Relaxed structures from a DFT study of an adlayer of N(CH3)3 on Al/Co-terminated CoAl(110)

They can include metastable forms and reference structures, such as a clean host or a free molecule. Learned potentials proposed many of the starting structures, and made any amorphous part.

A slab (Al32C9Co32H27N3), relaxed in rev-vdW-DF2 with the first 32 atoms held:
103
Lattice="9.8332 0 0 -3.2777 9.2708 0 0 0 25" pbc="T T F"
Al 0 0 6
Co 2.458 0 6
Al 4.917 0 6
Co 7.375 0 6
Co -0.819 2.318 6
Al 1.639 2.318 6
Co 4.097 2.318 6
Al 6.555 2.318 6
Al -1.639 4.635 6
Co 0.819 4.635 6
Al 3.278 4.635 6
Co 5.736 4.635 6
Co -2.458 6.953 6
Al 0 6.953 6
Co 2.458 6.953 6
Al 4.917 6.953 6
Co 0.819 1.159 8.007
Al 3.278 1.159 8.007
Co 5.736 1.159 8.007
Al 8.194 1.159 8.007
Al 0 3.477 8.007
Co 2.458 3.477 8.007
Al 4.917 3.477 8.007
Co 7.375 3.477 8.007
Co -0.819 5.794 8.007
Al 1.639 5.794 8.007
Co 4.097 5.794 8.007
Al 6.555 5.794 8.007
Al -1.639 8.112 8.007
Co 0.819 8.112 8.007
Al 3.278 8.112 8.007
Co 5.736 8.112 8.007
Co 7.355 0.013 10.005
Co -0.821 2.322 9.984
Al 1.637 2.313 10.015
Co 4.113 2.305 10.005
Al -1.634 4.642 10.011
Co 0.824 4.63 9.991
Al 3.275 4.638 10.017
Co 5.739 4.633 9.985
Al -0.004 6.949 10.016
Co -2.457 6.96 9.998
Co 2.453 6.954 9.987
Al 4.915 6.951 10.01
Al -3.273 9.27 10.018
Co -0.819 9.262 9.997
Al 4.919 0.008 10.071
Al 6.549 2.31 10.058
Co 0.825 1.151 11.948
Co 2.461 3.466 11.939
Co 7.399 3.509 11.937
Co -0.816 5.797 11.941
Co 4.095 5.803 11.945
Co 5.719 8.113 11.928
Co 0.78 8.073 11.953
Al 3.257 1.142 12.072
Al 8.23 1.17 12.052
Al 0.012 3.479 12.13
Al 4.904 3.509 12.057
Al 1.637 5.779 12.133
Al 6.553 5.81 12.1
Al 3.257 8.092 12.066
Co 5.754 1.186 12.202
Al -1.667 8.094 12.25
N 5.831 1.268 14.433
H 7.098 2.975 14.485
H 7.842 0.61 14.638
H 3.751 1.591 14.715
H 5.343 3.32 14.708
H 3.339 8.581 14.706
H 0.989 9.141 14.66
H 1.84 3.708 14.782
C 6.159 2.624 14.944
H 3.439 5.516 14.902
H 6.732 5.532 14.915
H 5.706 7.68 14.943
C 6.84 0.346 15.002
C 4.529 0.875 15.017
H -1.354 5.369 15.226
N -2.107 7.328 15.357
H -3.195 9.115 15.448
C 7.564 5.895 15.54
C 6.49 8.039 15.63
C 1.898 3.592 15.877
H -0.071 7.346 15.862
H 6.268 2.591 16.047
C 3.477 5.392 15.997
H -0.918 8.915 16.023
H 6.828 0.414 16.108
H 4.596 0.878 16.124
H 1.726 2.531 16.118
C -1.011 7.83 16.167
N 3.209 4.007 16.349
H 1.071 4.189 16.334
H 4.481 5.678 16.346
H 2.739 6.097 16.453
H 7.342 5.634 16.602
H 6.142 7.897 16.681
H -1.17 7.636 17.253
C 3.361 3.779 17.775
H 3.201 2.714 18.003
H 4.379 4.054 18.091
H 2.639 4.373 18.383

A slab (Al32C9Co32H27N3), relaxed in rev-vdW-DF2 with the first 32 atoms held:
103
Lattice="9.8332 0 0 -3.2777 9.2708 0 0 0 25" pbc="T T F"
Al 0 0 6
Co 2.458 0 6
Al 4.917 0 6
Co 7.375 0 6
Co -0.819 2.318 6
Al 1.639 2.318 6
Co 4.097 2.318 6
Al 6.555 2.318 6
Al -1.639 4.635 6
Co 0.819 4.635 6
Al 3.278 4.635 6
Co 5.736 4.635 6
Co -2.458 6.953 6
Al 0 6.953 6
Co 2.458 6.953 6
Al 4.917 6.953 6
Co 0.819 1.159 8.007
Al 3.278 1.159 8.007
Co 5.736 1.159 8.007
Al 8.194 1.159 8.007
Al 0 3.477 8.007
Co 2.458 3.477 8.007
Al 4.917 3.477 8.007
Co 7.375 3.477 8.007
Co -0.819 5.794 8.007
Al 1.639 5.794 8.007
Co 4.097 5.794 8.007
Al 6.555 5.794 8.007
Al -1.639 8.112 8.007
Co 0.819 8.112 8.007
Al 3.278 8.112 8.007
Co 5.736 8.112 8.007
Co 2.455 0.003 9.984
Co 7.368 0.005 9.985
Co -0.817 2.311 9.981
Co 4.078 2.331 10.014
Al 6.553 2.325 10.013
Co 0.842 4.623 9.997
Co 5.739 4.648 10.006
Al 8.188 4.638 10.019
Co 7.372 6.939 10.005
Al 0.001 6.955 10.004
Co 2.465 6.952 9.984
Al 4.923 6.956 10.014
Al 1.64 9.27 10.016
Al 6.55 9.26 10.01
Al 1.644 2.325 10.057
Al 3.279 4.628 10.075
Co 0.794 1.122 11.935
Co 5.731 1.175 11.936
Co 7.362 3.488 11.941
Co -0.801 5.798 11.92
Co 0.823 8.098 11.939
Co 5.739 8.092 11.941
Al -0.044 3.479 12.033
Co 4.16 5.837 11.956
Al 3.283 1.118 12.062
Al 8.178 1.148 12.111
Al 4.931 3.509 12.085
Al 1.664 5.813 12.06
Al -1.64 8.098 12.091
Al 3.281 8.129 12.119
Co 2.42 3.44 12.204
Al 6.611 5.817 12.505
H 1.376 1.379 14.498
N 2.248 3.319 14.485
H 0.212 2.72 14.639
H 3.78 1.858 14.717
H 0.943 4.973 14.715
H 4.334 3.545 14.775
H 2.676 5.378 14.765
N 6.801 5.901 14.83
H -1.027 6.573 14.788
C 1.207 2.37 14.947
H 8.119 4.262 14.904
H -2.254 7.862 14.908
H 6.405 3.819 15.006
H 4.719 5.658 15.037
H 5.274 7.343 15.012
H 2.184 8.998 14.98
H 7.565 0.895 15.064
C 3.528 2.865 15.074
C 1.926 4.638 15.075
C -1.986 6.851 15.249
C 7.149 4.559 15.329
C 5.509 6.335 15.385
H 1.235 2.291 16.054
C 2.084 9.123 16.069
C 7.45 1.024 16.152
H 3.458 2.85 16.181
H 1.906 4.568 16.182
H 1.011 9.185 16.31
H 7.939 1.966 16.445
H 7.207 4.562 16.436
H -1.888 6.852 16.353
N 6.038 1.069 16.495
H 5.537 6.337 16.493
H 2.497 8.213 16.569
H 7.984 0.186 16.662
C 5.847 1.314 17.913
H 4.773 1.386 18.14
H 6.327 2.263 18.198
H 6.279 0.505 18.55

A slab (Al32C9Co32H27N3), relaxed in rev-vdW-DF2 with the first 32 atoms held:
103
Lattice="9.8332 0 0 -3.2777 9.2708 0 0 0 25" pbc="T T F"
Al 0 0 6
Co 2.458 0 6
Al 4.917 0 6
Co 7.375 0 6
Co -0.819 2.318 6
Al 1.639 2.318 6
Co 4.097 2.318 6
Al 6.555 2.318 6
Al -1.639 4.635 6
Co 0.819 4.635 6
Al 3.278 4.635 6
Co 5.736 4.635 6
Co -2.458 6.953 6
Al 0 6.953 6
Co 2.458 6.953 6
Al 4.917 6.953 6
Co 0.819 1.159 8.007
Al 3.278 1.159 8.007
Co 5.736 1.159 8.007
Al 8.194 1.159 8.007
Al 0 3.477 8.007
Co 2.458 3.477 8.007
Al 4.917 3.477 8.007
Co 7.375 3.477 8.007
Co -0.819 5.794 8.007
Al 1.639 5.794 8.007
Co 4.097 5.794 8.007
Al 6.555 5.794 8.007
Al -1.639 8.112 8.007
Co 0.819 8.112 8.007
Al 3.278 8.112 8.007
Co 5.736 8.112 8.007
Co 2.438 0.018 9.997
Al 4.918 0.002 10.004
Co -0.801 2.305 10.014
Co 4.093 2.324 9.984
Al 6.554 2.318 10.016
Al -1.632 4.636 10.012
Co 0.83 4.643 10.006
Al 3.278 4.642 10.014
Co 5.743 4.631 9.985
Al 0.004 6.948 10.018
Co 2.446 6.946 10.005
Al 4.907 6.944 10.01
Co 7.367 6.953 9.981
Co 4.1 9.269 9.983
Al 0.005 0.008 10.057
Al 1.631 2.317 10.075
Co 5.721 1.157 11.939
Co 7.391 3.477 11.935
Co -0.806 5.786 11.94
Co 4.076 5.79 11.941
Co 0.816 8.131 11.92
Co 5.709 8.077 11.934
Co 2.477 3.55 11.956
Al -1.622 8.073 12.033
Al 8.153 1.15 12.06
Al 3.285 1.189 12.06
Al 0.025 3.502 12.084
Al 4.931 3.485 12.119
Al 6.549 5.776 12.11
Al 3.264 8.106 12.09
Co 0.796 1.112 12.203
Al 1.64 5.855 12.505
N 0.734 0.916 14.483
H 5.767 8.701 14.496
H -2.407 8.07 14.637
H 2.733 0.255 14.719
H 8.669 1.849 14.707
H 2.522 2.022 14.759
H 0.225 2.953 14.77
N 1.651 6.066 14.83
H 1.639 8.181 14.788
H -0.325 6.783 14.899
H 3.255 7.436 14.909
C -3.077 8.884 14.946
H 6.157 2.838 14.983
H 2.089 4.018 15.046
H -0.193 5.018 15.005
H 3.507 5.085 15.016
C 2.082 1.067 15.074
C -0.134 1.962 15.069
H 6.509 5.219 15.055
C 2.211 7.362 15.249
C 0.268 5.962 15.327
C 2.478 4.984 15.389
C 6.296 2.8 16.075
C 6.665 5.165 16.144
H 6.672 8.883 16.052
H 2.021 1.03 16.181
H -0.128 1.892 16.175
H 6.721 1.817 16.332
H 0.249 6.019 16.434
H 7.375 5.955 16.436
H 2.18 7.456 16.354
N 7.198 3.86 16.501
H 2.47 5.016 16.497
H 5.293 2.878 16.562
H 5.69 5.376 16.647
C 7.481 3.778 17.922
H 7.923 2.799 18.161
H 8.199 4.562 18.208
H 6.566 3.904 18.549

A slab (Al32C9Co32H27N3), relaxed in rev-vdW-DF2 with the first 32 atoms held:
103
Lattice="9.8332 0 0 -3.2777 9.2708 0 0 0 25" pbc="T T F"
Al 0 0 6
Co 2.458 0 6
Al 4.917 0 6
Co 7.375 0 6
Co -0.819 2.318 6
Al 1.639 2.318 6
Co 4.097 2.318 6
Al 6.555 2.318 6
Al -1.639 4.635 6
Co 0.819 4.635 6
Al 3.278 4.635 6
Co 5.736 4.635 6
Co -2.458 6.953 6
Al 0 6.953 6
Co 2.458 6.953 6
Al 4.917 6.953 6
Co 0.819 1.159 8.007
Al 3.278 1.159 8.007
Co 5.736 1.159 8.007
Al 8.194 1.159 8.007
Al 0 3.477 8.007
Co 2.458 3.477 8.007
Al 4.917 3.477 8.007
Co 7.375 3.477 8.007
Co -0.819 5.794 8.007
Al 1.639 5.794 8.007
Co 4.097 5.794 8.007
Al 6.555 5.794 8.007
Al -1.639 8.112 8.007
Co 0.819 8.112 8.007
Al 3.278 8.112 8.007
Co 5.736 8.112 8.007
Co 2.453 0.002 9.991
Co 7.371 0.002 9.991
Co -0.815 2.313 9.991
Co 4.079 2.33 10.006
Al 6.558 2.318 10.013
Co 0.838 4.622 10.007
Co 5.734 4.639 9.986
Al 8.193 4.633 10.014
Co -2.455 6.95 9.99
Al 0 6.955 10.013
Co 2.463 6.952 9.986
Al 4.92 6.958 10.014
Al 1.638 9.269 10.014
Al 6.551 9.264 10.017
Al 1.645 2.325 10.07
Al 3.273 4.628 10.068
Co 0.793 1.121 11.949
Co 5.726 1.166 11.932
Co 7.373 3.474 11.942
Co -0.808 5.786 11.932
Co 4.127 5.835 11.947
Co 0.819 8.109 11.942
Co 5.733 8.107 11.95
Al 3.279 1.132 12.075
Al 8.176 1.147 12.133
Al -0.025 3.468 12.077
Al 4.939 3.492 12.059
Al 1.647 5.819 12.061
Al 6.573 5.799 12.132
Al -1.643 8.09 12.132
Al 3.278 8.129 12.132
Co 2.458 3.472 12.221
N 2.464 3.465 14.459
H 2.102 1.381 14.681
H 0.632 2.401 14.666
H 4.294 2.394 14.711
H 4.446 4.192 14.679
H 0.834 4.819 14.725
H 2.472 5.577 14.678
H 7.197 2.986 14.809
H 0.446 7.809 14.763
C 1.673 2.335 15.011
C 3.835 3.344 15.02
C 1.886 4.712 15.024
H 7.006 5.371 15.02
H 2.74 8.472 15.034
C 7.571 2.931 15.846
C 0.242 8.111 15.804
H 8.263 2.077 15.912
H -0.803 8.454 15.86
H 1.693 2.377 16.119
H 3.785 3.362 16.127
H 1.931 4.672 16.131
C 7.366 5.303 16.059
C 2.529 8.748 16.078
N 8.258 4.162 16.193
N 1.144 9.178 16.2
H -1.932 6.233 16.298
H 6.483 0.296 16.361
H 6.704 2.728 16.52
H 0.346 7.208 16.455
H 6.479 5.226 16.733
H 2.756 7.868 16.726
C 4.131 0.371 17.546
C -1.008 4.091 17.53
H 3.089 0.721 17.605
H -0.309 3.243 17.595
H 4.796 1.208 17.807
H -0.457 5.017 17.754
H 8.045 3.954 18.316
H 0.99 8.841 18.311

A slab (Al32C9Co32H27N3), relaxed in rev-vdW-DF2 with the first 32 atoms held:
103
Lattice="9.8332 0 0 -3.2777 9.2708 0 0 0 25" pbc="T T F"
Al 0 0 6
Co 2.458 0 6
Al 4.917 0 6
Co 7.375 0 6
Co -0.819 2.318 6
Al 1.639 2.318 6
Co 4.097 2.318 6
Al 6.555 2.318 6
Al -1.639 4.635 6
Co 0.819 4.635 6
Al 3.278 4.635 6
Co 5.736 4.635 6
Co -2.458 6.953 6
Al 0 6.953 6
Co 2.458 6.953 6
Al 4.917 6.953 6
Co 0.819 1.159 8.007
Al 3.278 1.159 8.007
Co 5.736 1.159 8.007
Al 8.194 1.159 8.007
Al 0 3.477 8.007
Co 2.458 3.477 8.007
Al 4.917 3.477 8.007
Co 7.375 3.477 8.007
Co -0.819 5.794 8.007
Al 1.639 5.794 8.007
Co 4.097 5.794 8.007
Al 6.555 5.794 8.007
Al -1.639 8.112 8.007
Co 0.819 8.112 8.007
Al 3.278 8.112 8.007
Co 5.736 8.112 8.007
Co 2.454 0 9.985
Co 7.372 0.002 9.99
Co -0.817 2.313 9.986
Co 4.079 2.331 10.006
Al 6.557 2.319 10.014
Co 0.839 4.623 10.006
Co 5.732 4.64 9.991
Al 8.192 4.635 10.013
Co 2.464 6.95 9.991
Co -2.455 6.951 9.991
Al 0.002 6.954 10.014
Al 4.921 6.959 10.017
Al 1.639 9.268 10.012
Al 6.551 9.265 10.013
Al 1.644 2.325 10.068
Al 3.272 4.627 10.07
Co 0.789 1.117 11.946
Co 5.725 1.165 11.931
Co 7.377 3.478 11.942
Co -0.809 5.786 11.932
Co 4.125 5.83 11.95
Co 0.821 8.113 11.941
Co 5.739 8.116 11.95
Al 3.27 1.13 12.059
Al 8.176 1.153 12.13
Al -0.022 3.461 12.059
Al 4.942 3.484 12.075
Al 1.638 5.819 12.079
Al 6.574 5.805 12.135
Al -1.639 8.094 12.13
Al 3.282 8.132 12.134
Co 2.46 3.475 12.22
N 2.462 3.46 14.456
H 4.23 4.632 14.641
H 2.558 1.349 14.668
H 4.157 2.183 14.72
H 0.519 2.636 14.671
H 0.584 4.439 14.711
H 2.7 5.558 14.715
H 7.54 3.867 14.796
H 1.295 8.413 14.847
H 7.812 1.49 15.022
C 3.1 2.24 15.017
C 1.087 3.511 15.018
C 3.197 4.626 15.014
H -1.001 7.744 14.965
C 7.167 3.913 15.834
H 6.45 4.747 15.901
C 1.445 8.065 15.883
C -0.851 7.41 16.003
H 2.486 7.719 15.979
C 7.446 1.55 16.058
H 3.051 2.274 16.123
H 1.137 3.491 16.124
H 3.206 4.562 16.12
N 6.518 2.663 16.186
H -1.537 6.573 16.196
N 0.527 6.979 16.181
H 6.94 0.605 16.299
H 8.03 4.143 16.506
H 1.305 8.936 16.569
H 8.328 1.656 16.735
H -1.122 8.251 16.687
C 5.948 2.723 17.521
C 0.746 6.456 17.519
H 5.223 3.549 17.582
H 1.785 6.107 17.62
H 5.424 1.782 17.748
H 0.071 5.606 17.705
H 6.721 2.886 18.308
H 0.563 7.221 18.31
